Relaxed crystal structures

EuPtBi (F-43m), relaxed in r2SCAN+rVV10:
{"group": "F-43m", "cell": {"a": 6.825}, "sites": [["Eu", "4a", 0, 0, 0], ["Pt", "4c", 0.25, 0.25, 0.25], ["Bi", "4b", 0.5, 0.5, 0.5]]}

NaSrBi (F-43m), relaxed in r2SCAN+rVV10:
{"group": "F-43m", "cell": {"a": 7.716}, "sites": [["Na", "4a", 0, 0, 0], ["Sr", "4b", 0.5, 0.5, 0.5], ["Bi", "4c", 0.25, 0.25, 0.25]]}

NaCaBi (F-43m), relaxed in HSE06:
{"group": "F-43m", "cell": {"a": 7.495}, "sites": [["Na", "4a", 0, 0, 0], ["Ca", "4b", 0.5, 0.5, 0.5], ["Bi", "4c", 0.25, 0.25, 0.25]]}

NaCaBi (Pnma), relaxed in r2SCAN+rVV10:
{"group": "Pnma", "cell": {"a": 8.005, "b": 4.741, "c": 9.535}, "sites": [["Ca", "4c", 0.0433, 0.25, 0.6771], ["Na", "4c", 0.1347, 0.25, 0.0577], ["Bi", "4c", 0.2398, 0.25, 0.3719]]}
